Relaxed point defects in CdIn4P4Se (R3m)

Each is one defect in a periodic cell, named by the atoms that it adds and removes. Nearby atoms may have rearranged, and its site needn't be the most stable one. Unless it was free, the lattice is the bulk crystal's, which may come from another functional.

One Se vacancy (Cd7In28P28Se6, charge +2), relaxed in r2SCAN+rVV10:
69
Lattice="-8.3561 -7.2366 0 2.089 -10.855 0 0 -2.4122 17.2062" pbc="T T T"
Cd -2.037 -10.828 0.03
Cd -2.121 -3.602 0.028
Cd -0.026 -0.054 0.028
Cd -3.833 -14.687 0.17
Cd -6.26 -10.455 0.177
Cd -0.363 -7.414 0.177
P -6.266 -18.117 2.514
P -2.074 -10.831 2.516
P -4.184 -7.236 2.488
P -2.12 -3.612 2.516
P -4.195 -14.466 2.579
P -6.269 -10.862 2.585
P 0.007 -7.224 2.582
In -6.266 -15.728 3.349
In -4.136 -12.041 3.349
In 0 -12.065 3.354
In -6.25 -8.427 3.381
In -2.105 -8.436 3.378
In -4.174 -4.848 3.375
In -0.035 -4.801 3.354
P -6.27 -15.683 5.901
P -4.174 -12.058 5.901
P -0.001 -12.056 5.903
P -6.27 -8.434 5.924
P -2.096 -8.437 5.922
P -4.181 -4.827 5.919
P -0.004 -4.822 5.903
In -4.177 -16.883 6.727
In -6.259 -13.271 6.694
In -2.081 -13.269 6.706
In -4.176 -9.654 6.715
In 0.004 -9.651 6.711
In -2.082 -6.028 6.717
In -0.001 -2.416 6.707
P -4.177 -16.884 9.293
P -6.267 -13.269 9.266
P -2.075 -13.264 9.27
P -4.176 -9.652 9.274
P 0.001 -9.649 9.279
P -2.1 -6.023 9.279
P 0.002 -2.432 9.271
In -6.261 -18.119 10.042
In -4.155 -14.463 10.05
In -0.007 -7.232 10.046
In -6.252 -10.863 10.068
In -2.084 -10.858 10.068
In -4.172 -7.25 10.073
In -2.082 -3.622 10.091
P -6.269 -18.132 12.649
P -2.104 -10.867 12.643
P -6.272 -10.835 12.644
P -4.159 -7.243 12.648
P -4.137 -14.456 12.657
P -0.034 -7.21 12.656
P -2.092 -3.616 12.667
In -6.26 -15.683 13.015
In -0.029 -12.066 13.442
In -4.2 -12.041 13.442
In -2.087 -8.482 13.444
In -6.226 -8.433 13.443
In 0.02 -4.794 13.443
In -2.059 -15.714 13.453
Se -2.118 -15.634 16.071
Se -4.155 -12.102 16.06
Se 0.049 -12.029 16.061
Se -6.327 -8.451 16.063
Se -2.105 -8.416 16.064
Se -0.013 -4.881 16.062
Cd -4.206 -9.664 17.186

One Se vacancy (Cd7In28P28Se6, charge -2), relaxed in r2SCAN+rVV10:
69
Lattice="-8.3561 -7.2366 0 2.089 -10.855 0 0 -2.4122 17.2062" pbc="T T T"
Cd -6.566 -11.472 0.007
Cd 0.387 -6.685 -0.001
P -4.272 -14.409 2.203
P -6.293 -18.048 2.468
P -6.324 -10.814 2.495
P -2.134 -10.824 2.465
P -4.226 -7.221 2.462
P -0.059 -7.219 2.496
P -2.115 -3.595 2.463
In -4.237 -12.071 3.245
In -4.266 -4.764 3.173
In -6.276 -15.614 3.256
In -0.021 -12.029 3.267
In -6.302 -8.423 3.305
In -2.126 -8.421 3.309
In -0.023 -4.824 3.342
P -4.191 -4.812 5.809
P -6.256 -15.671 5.854
P -4.187 -12.076 5.85
P 0.001 -12.038 5.856
P -6.274 -8.44 5.888
P -2.111 -8.439 5.896
P -0.024 -4.822 5.911
In -4.159 -16.88 6.703
In -6.273 -13.274 6.72
In -2.076 -13.268 6.684
In -4.184 -9.673 6.716
In 0.007 -9.631 6.708
In -2.106 -6.031 6.74
In -0.004 -2.41 6.714
P -4.138 -16.902 9.268
P -6.244 -13.295 9.291
P -2.041 -13.287 9.256
P -4.153 -9.677 9.295
P 0.025 -9.664 9.286
P -2.033 -6.068 9.337
P 0.031 -2.442 9.277
In -6.228 -18.121 10.11
In -4.126 -14.489 10.112
In -6.234 -10.889 10.14
In -2.052 -10.891 10.146
In -2.047 -3.643 10.146
In -4.14 -7.261 10.152
In 0.085 -7.294 10.26
P -6.2 -18.107 12.643
P -4.136 -14.52 12.644
P -6.219 -10.913 12.703
P -2.043 -10.889 12.719
P -4.122 -7.263 12.719
P -2.006 -3.645 12.719
P 0.22 -7.386 12.853
In -2.041 -15.668 13.495
In -4.119 -12.146 13.52
In 0.108 -12.066 13.521
In -6.245 -8.499 13.493
In -1.992 -8.453 13.533
In 0.064 -4.938 13.521
In -5.917 -15.884 14.032
Se -2.221 -15.577 16.115
Se -4.431 -12.259 16.138
Se 0.065 -11.756 16.142
Se -6.288 -8.285 16.107
Se -0.019 -4.854 16.139
Se -2.103 -8.54 16.154
Cd -4.843 -16.452 16.748
Cd 2.084 -13.231 17.14
Cd -2.058 -13.088 17.132
Cd -4.301 -9.769 17.141
Cd -2.223 -6.046 17.134

One Se vacancy (Cd7In28P28Se6, charge +1, atomic moments summing to 0.4 μB), relaxed in r2SCAN+rVV10:
69
Lattice="-8.3561 -7.2366 0 2.089 -10.855 0 0 -2.4122 17.2062" pbc="T T T"
Cd -2.049 -10.819 0.005
Cd -2.118 -3.611 0.001
Cd -0.018 -0.046 0.009
Cd -3.938 -14.614 0.071
Cd -6.266 -10.57 0.094
Cd -0.243 -7.357 0.086
P -6.27 -18.113 2.501
P -4.201 -14.46 2.52
P -6.274 -10.869 2.536
P -2.077 -10.837 2.497
P -4.187 -7.236 2.473
P 0.011 -7.217 2.53
P -2.116 -3.612 2.496
In -6.266 -15.715 3.328
In -0.002 -12.067 3.345
In -4.146 -12.046 3.332
In -2.098 -8.434 3.339
In -4.181 -4.839 3.34
In -0.031 -4.804 3.345
In -6.254 -8.438 3.35
P -6.271 -15.681 5.883
P -4.178 -12.061 5.887
P -0.011 -12.062 5.901
P -6.27 -8.442 5.903
P -2.089 -8.432 5.893
P -4.183 -4.824 5.897
P -0.007 -4.814 5.9
In -4.177 -16.886 6.717
In -6.264 -13.27 6.699
In -2.092 -13.274 6.729
In -4.17 -9.652 6.709
In 0.003 -9.652 6.711
In -2.083 -6.031 6.727
In -0.002 -2.405 6.728
P -4.171 -16.887 9.277
P -6.268 -13.266 9.264
P -2.106 -13.283 9.294
P -0.003 -9.651 9.273
P -4.175 -9.65 9.269
P -2.07 -6.034 9.292
P 0.002 -2.394 9.293
In -6.259 -18.067 10.11
In -4.198 -14.49 10.116
In -6.26 -10.858 10.08
In -2.084 -10.866 10.083
In 0.031 -7.255 10.111
In -4.163 -7.241 10.086
In -2.079 -3.62 10.084
P -6.267 -10.857 12.65
P -6.261 -18.049 12.686
P -4.217 -14.498 12.695
P -2.088 -10.86 12.653
P 0.043 -7.27 12.691
P -4.176 -7.235 12.656
P -2.084 -3.619 12.655
In -2.091 -15.672 13.417
In -4.17 -12.081 13.409
In 0.027 -12.061 13.405
In -6.27 -8.445 13.41
In -2.073 -8.444 13.413
In 0.009 -4.852 13.405
In -6.256 -15.691 13.748
Se -4.165 -12.091 16.047
Se 0.046 -12.039 16.044
Se -6.318 -8.451 16.049
Se -0.016 -4.87 16.044
Se -2.106 -15.628 16.053
Se -2.099 -8.427 16.05
Cd -4.203 -9.658 17.17

One Se vacancy (Cd7In28P28Se6, charge -1, atomic moments summing to 0.5 μB), relaxed in r2SCAN+rVV10:
69
Lattice="-8.3561 -7.2366 0 2.089 -10.855 0 0 -2.4122 17.2062" pbc="T T T"
P -4.258 -14.422 2.263
P -6.299 -18.065 2.48
P -6.319 -10.857 2.456
P -2.128 -10.832 2.473
P -4.222 -7.224 2.464
P -0.024 -7.207 2.46
P -2.122 -3.599 2.47
In -4.253 -4.78 3.204
In -6.271 -15.634 3.277
In -4.223 -12.074 3.27
In -0.027 -12.043 3.296
In -6.302 -8.448 3.274
In -2.11 -8.419 3.279
In -0.029 -4.821 3.34
P -4.197 -4.814 5.825
P -6.262 -15.672 5.862
P -4.185 -12.071 5.859
P -0.007 -12.05 5.879
P -6.272 -8.452 5.863
P -2.094 -8.427 5.868
P -0.016 -4.815 5.908
In -4.167 -16.893 6.693
In -6.268 -13.271 6.719
In -2.087 -13.275 6.71
In -4.171 -9.659 6.695
In 0.005 -9.636 6.709
In -2.102 -6.026 6.725
In 0 -2.403 6.727
P -4.139 -16.903 9.268
P -6.247 -13.283 9.292
P -2.062 -13.294 9.286
P -4.15 -9.665 9.277
P 0.017 -9.662 9.287
P -2.044 -6.055 9.319
P 0.027 -2.417 9.299
In -6.23 -18.09 10.13
In -4.154 -14.502 10.131
In -6.232 -10.873 10.129
In -2.06 -10.886 10.135
In -4.138 -7.258 10.141
In -2.05 -3.638 10.142
In 0.068 -7.28 10.208
P -6.212 -18.078 12.687
P -4.162 -14.519 12.689
P -6.226 -10.892 12.698
P -2.048 -10.882 12.711
P -4.132 -7.254 12.714
P -2.027 -3.638 12.72
P 0.158 -7.341 12.802
In -2.05 -15.673 13.503
In -4.126 -12.122 13.508
In 0.089 -12.067 13.514
In -6.244 -8.481 13.498
In -2.014 -8.452 13.52
In 0.055 -4.906 13.512
In -6.073 -15.789 13.959
Se -2.248 -15.602 16.121
Se -4.391 -12.196 16.131
Se 0.073 -11.842 16.141
Se -2.031 -8.53 16.145
Se -6.306 -8.273 16.114
Se 0.014 -4.914 16.136
Cd -4.793 -16.496 16.857
Cd -6.433 -13.839 17.152
Cd -2.073 -13.115 17.153
Cd -8.342 -9.668 17.163
Cd -4.263 -9.704 17.151
Cd 0.417 -9.248 17.155
Cd -2.225 -6.047 17.15

One P vacancy (Cd7In28P27Se7, charge +3), relaxed in r2SCAN+rVV10:
69
Lattice="-8.3561 -7.2366 0 2.089 -10.855 0 0 -2.4122 17.2062" pbc="T T T"
P -4.128 -14.49 2.455
P -6.307 -10.894 2.464
P -2.131 -10.82 2.471
P -4.12 -7.22 2.472
P -0.017 -7.209 2.468
P -2.101 -3.646 2.463
In -4.195 -12.079 3.338
In -2.038 -8.437 3.401
In -4.169 -4.856 3.394
In -0.035 -4.802 3.402
In -6.252 -15.173 3.527
In -0.448 -12.308 3.531
In -5.81 -8.704 3.522
P -4.182 -12.063 5.893
P -6.291 -8.431 5.944
P -2.12 -8.432 5.927
P 0.004 -4.851 5.924
P -4.16 -4.804 5.92
P -6.269 -15.692 5.953
P 0.012 -12.043 5.952
In -4.131 -16.864 6.754
In -6.246 -13.252 6.793
In -2.105 -13.264 6.787
In -4.176 -9.675 6.782
In -0.038 -9.62 6.759
In -2.087 -6.03 6.771
In 0 -2.464 6.755
P -4.178 -16.89 9.292
P -6.27 -13.27 9.321
P -2.09 -13.267 9.315
P -4.189 -9.655 9.311
P 0.002 -9.658 9.294
P -2.088 -6.028 9.305
P 0 -2.418 9.294
In -6.259 -18.103 10.103
In -4.172 -14.485 10.109
In -6.271 -10.862 10.13
In -2.086 -10.855 10.104
In -0.001 -7.253 10.101
In -4.169 -7.24 10.099
In -2.078 -3.623 10.118
P -6.261 -18.104 12.671
P -4.171 -14.48 12.663
P -6.273 -10.856 12.691
P -2.104 -10.848 12.66
P 0.005 -7.267 12.657
P -4.156 -7.229 12.655
P -2.075 -3.614 12.684
In -6.247 -15.694 13.427
In -2.074 -15.68 13.429
In -4.174 -12.075 13.429
In -0.015 -12.05 13.419
In -6.228 -8.432 13.417
In 0.008 -4.872 13.419
In -2.079 -8.452 13.453
Se -2.115 -15.705 16.054
Se -6.272 -15.642 16.052
Se -4.13 -12.081 16.056
Se -0.082 -11.994 16.079
Se -6.151 -8.399 16.074
Se -2.087 -8.446 16.076
Se -0.007 -4.948 16.075
Cd 0.014 -2.422 16.37
Cd -4.232 -16.84 17.153
Cd -2.088 -13.347 17.168
Cd -6.182 -13.247 17.162
Cd -4.114 -9.721 17.169
Cd 0.031 -9.573 17.163
Cd -2.166 -6.052 17.16

One P vacancy (Cd7In28P27Se7, charge -3), relaxed in r2SCAN+rVV10:
69
Lattice="-8.3561 -7.2366 0 2.089 -10.855 0 0 -2.4122 17.2062" pbc="T T T"
P -2.09 -10.853 2.448
P -6.277 -18.085 2.451
P -4.165 -14.49 2.514
P -6.268 -10.837 2.512
P -0.006 -7.26 2.492
P -4.171 -7.234 2.473
P -2.098 -3.623 2.484
In -6.261 -15.693 3.34
In -4.166 -12.069 3.305
In -0.001 -12.061 3.308
In -2.087 -8.458 3.33
In -6.266 -8.42 3.312
In 0.004 -4.844 3.293
In -4.167 -4.842 3.362
P -6.278 -15.697 5.908
P -4.178 -12.072 5.885
P -0.02 -12.071 5.881
P -2.098 -8.458 5.899
P -6.284 -8.438 5.876
P -4.195 -4.854 5.938
P -0.004 -4.857 5.859
In -6.264 -13.281 6.748
In -4.195 -9.658 6.733
In -0.005 -2.443 6.691
In -4.205 -16.915 6.825
In -2.093 -13.291 6.773
In -0.002 -9.671 6.79
In -2.073 -6.049 6.761
P -0.007 -2.494 9.21
P -6.27 -13.297 9.304
P -2.125 -13.31 9.331
P 0.047 -9.727 9.334
P -4.214 -9.65 9.278
P -2.065 -6.068 9.312
P -4.295 -16.985 9.378
In -2.115 -10.847 10.132
In -4.189 -7.224 10.14
In -4.208 -14.561 10.193
In -6.29 -10.883 10.163
In 0.025 -7.317 10.196
In -2.066 -3.645 10.153
In -6.312 -18.357 10.533
P 0.07 -14.232 12.701
P -2.181 -10.855 12.682
P -6.302 -10.657 12.713
P -4.114 -7.127 12.681
P -4.34 -14.592 12.761
P 0.148 -7.294 12.758
In 0.332 -11.517 13.036
In -6.562 -7.951 13.172
In -2.033 -15.529 13.4
In -4.304 -12.09 13.415
In -2.059 -8.409 13.399
In 0.011 -4.801 13.389
In -6.281 -16.315 13.646
Se 0.033 -12.043 15.876
Se -6.245 -8.439 15.963
Se -2.093 -15.675 16.071
Se -4.154 -12.047 16.073
Se -2.045 -8.45 16.071
Se -0.002 -4.785 16.068
Se -6.253 -15.633 16.248
Cd -6.269 -20.402 17.115
Cd -1.99 -13.235 17.114
Cd -4.189 -9.602 17.141
Cd -4.17 -16.968 17.192
Cd -6.263 -13.183 17.201
Cd 0.028 -9.757 17.174
Cd -2.079 -6.034 17.154

One P vacancy (Cd7In28P27Se7, charge +1), relaxed in r2SCAN+rVV10:
69
Lattice="-8.3561 -7.2366 0 2.089 -10.855 0 0 -2.4122 17.2062" pbc="T T T"
Cd 1.922 -10.763 0.838
P -4.182 -14.542 2.414
P -6.273 -10.907 2.424
P -2.107 -10.893 2.448
P -4.116 -7.16 2.433
P -0.005 -7.25 2.433
P -2.026 -3.593 2.435
In -6.287 -15.703 3.225
In 0.042 -12.015 3.205
In -4.193 -12.139 3.305
In -2.069 -8.477 3.303
In -4.137 -4.759 3.327
In 0.006 -4.841 3.344
In -5.907 -8.624 3.408
P -6.269 -15.724 5.798
P 0.05 -12.026 5.784
P -4.181 -12.076 5.861
P -2.094 -8.453 5.872
P -6.273 -8.437 5.892
P -0.003 -4.85 5.889
P -4.154 -4.807 5.877
In -4.157 -16.86 6.696
In -6.258 -13.304 6.683
In -2.048 -13.241 6.668
In -4.157 -9.675 6.731
In 0.008 -9.651 6.72
In -2.089 -6.055 6.737
In -0.009 -2.435 6.697
P -2.065 -13.255 9.239
P -4.18 -16.884 9.258
P -6.267 -13.282 9.251
P -4.181 -9.661 9.29
P 0.008 -9.639 9.284
P -2.105 -6.041 9.302
P 0.002 -2.412 9.258
In -6.256 -18.099 10.112
In -4.155 -14.467 10.077
In -6.272 -10.873 10.105
In -2.066 -10.864 10.117
In -4.197 -7.254 10.132
In 0.007 -7.226 10.129
In -2.076 -3.622 10.111
P -4.17 -14.47 12.646
P -6.266 -18.097 12.686
P -6.276 -10.855 12.682
P -2.062 -10.863 12.69
P -4.216 -7.263 12.71
P 0.002 -7.202 12.705
P -2.085 -3.622 12.685
In -6.257 -15.678 13.457
In -2.085 -15.692 13.463
In -4.168 -12.062 13.454
In 0.029 -12.082 13.539
In -2.081 -8.444 13.453
In -6.299 -8.472 13.577
In 0.007 -4.797 13.571
Se -6.293 -15.66 16.07
Se -2.101 -15.695 16.075
Se -4.183 -12.033 16.069
Se -2.111 -8.428 16.065
Se 0.093 -12.144 16.179
Se -6.501 -8.554 16.226
Se -0.011 -4.584 16.212
Cd -4.189 -16.934 17.096
Cd -2.098 -13.255 17.132
Cd -6.323 -13.226 17.095
Cd -0.036 -9.691 17.116
Cd -4.251 -9.588 17.111
Cd -2.026 -6.007 17.117

One P vacancy (Cd7In28P27Se7, charge -1), relaxed in r2SCAN+rVV10:
69
Lattice="-8.3561 -7.2366 0 2.089 -10.855 0 0 -2.4122 17.2062" pbc="T T T"
Cd -2.13 -10.863 0.006
Cd -0.032 -7.248 0.037
P -4.179 -7.234 2.433
P -6.253 -18.091 2.459
P -4.183 -14.495 2.461
P -6.266 -10.86 2.5
P -2.095 -10.855 2.516
P -0.011 -7.234 2.54
P -2.088 -3.609 2.491
In -6.265 -15.698 3.327
In -4.174 -12.089 3.313
In 0.017 -12.053 3.319
In -6.248 -8.443 3.304
In -4.169 -4.834 3.304
In 0.006 -4.82 3.329
In -2.088 -8.449 3.352
P -6.254 -15.705 5.9
P -4.157 -12.083 5.891
P 0.017 -12.07 5.905
P -6.231 -8.458 5.872
P -4.148 -4.84 5.877
P 0.027 -4.831 5.893
P -2.036 -8.467 5.953
In -4.146 -16.906 6.701
In -6.239 -13.293 6.721
In -2.066 -13.297 6.745
In -4.144 -9.671 6.741
In -2.05 -6.037 6.738
In 0.034 -2.419 6.71
In 0.074 -9.7 6.853
P -4.097 -16.906 9.25
P -6.232 -13.332 9.278
P -2.073 -13.305 9.318
P -4.121 -9.665 9.303
P -1.995 -6.013 9.299
P 0.068 -2.464 9.261
P 0.178 -9.772 9.476
In -6.212 -10.937 10.102
In -4.077 -7.218 10.09
In -4.156 -14.536 10.164
In -2.034 -10.889 10.169
In 0.051 -7.301 10.165
In -2.025 -3.594 10.173
In -5.96 -18.261 10.37
P -6.289 -10.828 12.65
P -4.202 -7.075 12.636
P -4.42 -14.681 12.73
P 0.044 -14.145 12.735
P -2.201 -10.909 12.727
P -0.11 -7.207 12.715
In -6.528 -8.231 12.896
In -2.079 -15.496 13.448
In -2.239 -8.447 13.438
In -0.053 -4.749 13.449
In -6.635 -16.083 13.543
In -4.311 -12.204 13.475
In 0.178 -11.53 13.534
Se -6.354 -8.387 15.731
Se -6.309 -15.673 16.135
Se -2.125 -15.668 16.081
Se -0.035 -12.054 16.126
Se -4.212 -12.043 16.092
Se -2.119 -8.43 16.078
Se -0.015 -4.781 16.083
Cd -6.203 -20.414 17.137
Cd -4.219 -16.986 17.137
Cd -4.3 -9.561 17.089
Cd -6.299 -13.246 17.198
Cd -2.097 -6.006 17.178

One P vacancy (Cd7In28P27Se7, charge -2, atomic moments summing to 0.5 μB), relaxed in r2SCAN+rVV10:
69
Lattice="-8.3561 -7.2366 0 2.089 -10.855 0 0 -2.4122 17.2062" pbc="T T T"
Cd -0.01 -7.284 0.001
P -6.263 -18.088 2.464
P -4.17 -14.489 2.489
P -6.263 -10.853 2.502
P -2.088 -10.852 2.487
P -4.174 -7.236 2.455
P -0.006 -7.246 2.514
P -2.088 -3.618 2.483
In -6.259 -15.692 3.334
In -4.165 -12.078 3.313
In 0.011 -12.062 3.314
In -2.085 -8.451 3.34
In -6.254 -8.437 3.307
In -4.163 -4.838 3.328
In 0.009 -4.832 3.313
P -6.26 -15.699 5.903
P -4.159 -12.08 5.89
P 0.007 -12.073 5.892
P -6.249 -8.452 5.871
P -2.059 -8.463 5.924
P -4.164 -4.848 5.902
P 0.02 -4.843 5.877
In -6.243 -13.286 6.739
In -4.161 -9.666 6.736
In -2.054 -6.043 6.744
In 0.023 -2.43 6.705
In -4.167 -16.913 6.753
In -2.069 -13.297 6.757
In 0.042 -9.686 6.817
P 0.033 -2.472 9.242
P -4.199 -16.949 9.302
P -6.247 -13.309 9.295
P -2.097 -13.306 9.321
P -4.164 -9.653 9.288
P -2.028 -6.035 9.301
P 0.106 -9.744 9.396
In -6.246 -10.902 10.138
In -2.073 -10.868 10.143
In -4.134 -7.215 10.106
In -4.177 -14.553 10.168
In 0.037 -7.305 10.175
In -2.042 -3.616 10.158
In -6.142 -18.293 10.465
P -4.379 -14.647 12.737
P 0.065 -14.191 12.715
P -2.209 -10.888 12.696
P -6.294 -10.723 12.686
P 0.028 -7.263 12.736
P -4.15 -7.094 12.652
In -6.561 -8.059 13.057
In 0.223 -11.54 13.332
In -2.053 -15.512 13.424
In -4.323 -12.157 13.446
In -2.151 -8.432 13.414
In -0.01 -4.779 13.422
In -6.462 -16.225 13.57
Se -6.3 -8.414 15.871
Se -0.013 -12.051 16.013
Se -2.116 -15.67 16.074
Se -4.193 -12.048 16.082
Se -2.091 -8.442 16.07
Se -0.017 -4.781 16.077
Se -6.286 -15.657 16.175
Cd -6.24 -20.41 17.139
Cd -4.252 -9.583 17.121
Cd -4.206 -16.97 17.168
Cd -2.081 -13.258 17.169
Cd -6.292 -13.221 17.196
Cd -2.097 -6.022 17.161

One P vacancy (Cd7In28P27Se7, charge -4, atomic moments summing to 0.6 μB), relaxed in r2SCAN+rVV10:
69
Lattice="-8.3561 -7.2366 0 2.089 -10.855 0 0 -2.4122 17.2062" pbc="T T T"
P -6.276 -18.088 2.474
P -4.174 -14.477 2.503
P -2.1 -10.86 2.476
P -6.272 -10.841 2.498
P -4.173 -7.235 2.48
P -0.005 -7.248 2.484
P -2.093 -3.618 2.464
In -6.264 -15.687 3.337
In -4.179 -12.068 3.326
In -0.001 -12.065 3.316
In -2.086 -8.453 3.325
In -6.265 -8.43 3.323
In -4.165 -4.83 3.334
In 0.001 -4.838 3.304
P -6.274 -15.699 5.902
P -4.186 -12.071 5.899
P -0.013 -12.071 5.884
P -2.103 -8.455 5.89
P -6.282 -8.443 5.886
P -0.004 -4.85 5.871
P -4.178 -4.835 5.904
In -0.003 -2.439 6.741
In -4.177 -16.901 6.801
In -6.269 -13.29 6.76
In -2.088 -13.282 6.772
In -4.192 -9.656 6.754
In -0.008 -9.665 6.783
In -2.08 -6.049 6.761
P -4.261 -16.947 9.335
P -6.272 -13.286 9.305
P -2.106 -13.285 9.319
P -4.202 -9.653 9.295
P 0.04 -9.702 9.31
P -2.08 -6.051 9.309
P -0.005 -2.412 9.257
In -4.183 -14.538 10.182
In -6.303 -10.868 10.169
In -2.087 -10.837 10.158
In 0.01 -7.301 10.185
In -4.202 -7.223 10.16
In -2.053 -3.627 10.158
In -6.294 -18.209 10.606
P -4.286 -14.552 12.736
P 0.025 -14.315 12.705
P -2.078 -10.87 12.704
P -6.273 -10.713 12.713
P 0.117 -7.274 12.737
P -4.211 -7.234 12.703
In 0.46 -11.638 13.153
In -6.724 -8.047 13.226
In -6.273 -16.304 13.432
In -2.055 -15.633 13.375
In -4.22 -12.074 13.384
In -2.072 -8.415 13.37
In 0.01 -4.806 13.367
Se -0.001 -12.061 15.978
Se -6.24 -8.442 16.03
Se -2.107 -15.678 16.066
Se -6.262 -15.635 16.137
Se -4.167 -12.047 16.067
Se -2.049 -8.442 16.061
Se 0.003 -4.777 16.061
Cd -6.267 -20.41 17.139
Cd -2.037 -13.248 17.142
Cd -4.175 -9.611 17.148
Cd -2.08 -6.021 17.129
Cd -4.208 -16.932 17.172
Cd -6.269 -13.228 17.173
Cd 0.049 -9.714 17.156

One Cd vacancy (Cd6In28P28Se7, charge -2), relaxed in r2SCAN+rVV10:
69
Lattice="-8.3561 -7.2366 0 2.089 -10.855 0 0 -2.4122 17.2062" pbc="T T T"
P -6.27 -18.094 2.215
P -4.2 -14.483 2.486
P -2.076 -10.865 2.487
P -6.27 -10.838 2.482
P 0.007 -7.251 2.482
P -4.192 -7.235 2.486
P -2.086 -3.609 2.485
In -6.265 -15.8 3.252
In -4.176 -12.066 3.267
In 0.104 -12.014 3.252
In -6.358 -8.388 3.252
In -2.091 -8.449 3.282
In -4.173 -4.821 3.284
In 0.01 -4.836 3.277
P -6.271 -15.688 5.858
P -4.181 -12.063 5.864
P 0.007 -12.054 5.859
P -6.276 -8.439 5.858
P -2.091 -8.443 5.878
P -4.182 -4.822 5.88
P -0.004 -4.825 5.874
In -4.18 -16.893 6.705
In -6.263 -13.281 6.689
In -2.076 -13.262 6.691
In -4.182 -9.651 6.693
In 0.01 -9.655 6.71
In -2.086 -6.034 6.711
In 0.005 -2.411 6.705
P -4.18 -16.887 9.285
P -6.268 -13.266 9.272
P -2.084 -13.267 9.274
P -4.18 -9.657 9.278
P 0.004 -9.644 9.291
P -2.095 -6.03 9.291
P 0 -2.414 9.281
In -6.261 -18.1 10.146
In -4.171 -14.474 10.124
In -6.264 -10.861 10.142
In -2.078 -10.86 10.132
In -4.179 -7.25 10.135
In 0.007 -7.232 10.136
In -2.081 -3.62 10.144
P -6.264 -18.108 12.703
P -4.178 -14.471 12.691
P -2.082 -10.858 12.699
P -6.281 -10.847 12.7
P -4.185 -7.239 12.702
P 0.005 -7.228 12.702
P -2.078 -3.613 12.701
In -6.261 -15.701 13.517
In -2.069 -15.677 13.521
In -4.185 -12.052 13.518
In -2.079 -8.445 13.518
In 0 -12.063 13.607
In -6.251 -8.443 13.616
In 0.008 -4.835 13.615
Se -6.282 -15.655 16.118
Se -2.117 -15.7 16.124
Se -4.153 -12.047 16.12
Se -2.085 -8.435 16.123
Se 0.221 -12.205 16.157
Se -6.517 -8.594 16.163
Se 0.009 -4.542 16.162
Cd -4.198 -17.033 17.162
Cd -6.372 -13.191 17.158
Cd -1.979 -13.209 17.165
Cd -0.005 -9.797 17.158
Cd -4.296 -9.561 17.164
Cd -1.964 -5.955 17.159

One Cd vacancy (Cd6In28P28Se7, charge -1, atomic moments summing to 0.6 μB), relaxed in r2SCAN+rVV10:
69
Lattice="-8.3561 -7.2366 0 2.089 -10.855 0 0 -2.4122 17.2062" pbc="T T T"
P -6.261 -18.104 2.196
P -4.199 -14.492 2.468
P -2.076 -10.871 2.468
P -6.266 -10.839 2.465
P 0.008 -7.257 2.465
P -4.181 -7.233 2.47
P -2.077 -3.608 2.465
In -6.282 -15.798 3.278
In -4.187 -12.06 3.286
In 0.089 -12 3.274
In -6.357 -8.375 3.271
In -2.098 -8.446 3.299
In -4.181 -4.81 3.301
In 0.005 -4.829 3.296
P -6.267 -15.691 5.864
P -4.177 -12.065 5.865
P 0.012 -12.053 5.861
P -6.272 -8.439 5.858
P -2.09 -8.444 5.879
P -4.174 -4.821 5.88
P 0 -4.828 5.876
In -4.176 -16.89 6.718
In -6.263 -13.279 6.703
In -2.076 -13.26 6.705
In -4.183 -9.65 6.706
In 0.006 -9.651 6.726
In -2.085 -6.034 6.726
In 0.005 -2.41 6.717
P -4.179 -16.887 9.288
P -6.267 -13.267 9.276
P -2.083 -13.268 9.278
P -4.178 -9.658 9.281
P 0.007 -9.643 9.296
P -2.096 -6.032 9.298
P 0.001 -2.414 9.283
In -6.261 -18.1 10.149
In -4.171 -14.474 10.126
In -6.264 -10.86 10.141
In -2.077 -10.86 10.135
In -4.182 -7.252 10.142
In 0.007 -7.229 10.143
In -2.081 -3.62 10.146
P -6.266 -18.109 12.706
P -4.178 -14.471 12.691
P -2.082 -10.858 12.7
P -6.281 -10.849 12.698
P -4.19 -7.243 12.708
P 0.003 -7.223 12.708
P -2.079 -3.614 12.702
In -6.262 -15.7 13.508
In -2.072 -15.678 13.512
In -4.184 -12.052 13.51
In -2.081 -8.445 13.512
In -0.002 -12.065 13.601
In -6.259 -8.45 13.61
In 0.007 -4.828 13.612
Se -6.286 -15.657 16.116
Se -2.117 -15.706 16.121
Se -4.148 -12.048 16.117
Se -2.085 -8.433 16.123
Se 0.239 -12.223 16.154
Se -6.526 -8.599 16.167
Se 0.008 -4.52 16.166
Cd -4.201 -17.03 17.142
Cd -6.367 -13.188 17.135
Cd -1.973 -13.216 17.14
Cd -0.005 -9.809 17.135
Cd -4.294 -9.565 17.142
Cd -1.962 -5.956 17.136
